Relaxed crystal structures

MnFe6Ge6 (P6/mmm), relaxed in r2SCAN:
{"group": "P6/mmm", "cell": {"a": 5.012, "c": 8.121}, "sites": [["Mn", "1a", 0, 0, 0], ["Fe", "6i", 0.5, 0, 0.2484], ["Ge", "2c", "1/3", "2/3", 0], ["Ge", "2d", "1/3", "2/3", 0.5], ["Ge", "2e", 0, 0, 0.3383]]}

YFe4Ge2 (Pnnm), relaxed in r2SCAN:
{"group": "Pnnm", "cell": {"a": 6.711, "b": 7.754, "c": 4.057}, "sites": [["Y", "2a", 0, 0, 0], ["Fe", "4g", 0.142, 0.3782, 0], ["Fe", "4g", 0.4421, 0.1464, 0], ["Ge", "4g", 0.2511, 0.6851, 0]]}

ZrFe3Ge2 (Pmmn), relaxed in r2SCAN:
{"group": "Pmmn", "origin": 2, "cell": {"a": 11.481, "b": 3.43, "c": 13.433}, "sites": [["Zr", "2b", 0.25, 0.75, 0.038], ["Zr", "4f", 0.5777, 0.25, 0.705], ["Fe", "4f", 0.4495, 0.25, 0.9386], ["Fe", "2a", 0.25, 0.25, 0.2086], ["Fe", "4f", 0.6257, 0.25, 0.1952], ["Fe", "2b", 0.25, 0.75, 0.5046], ["Fe", "4f", 0.419, 0.25, 0.4952], ["Fe", "2a", 0.25, 0.25, 0.6781], ["Ge", "2a", 0.25, 0.25, 0.8739], ["Ge", "4f", 0.4243, 0.25, 0.1229], ["Ge", "2a", 0.25, 0.25, 0.3796], ["Ge", "4f", 0.5905, 0.25, 0.3737]]}
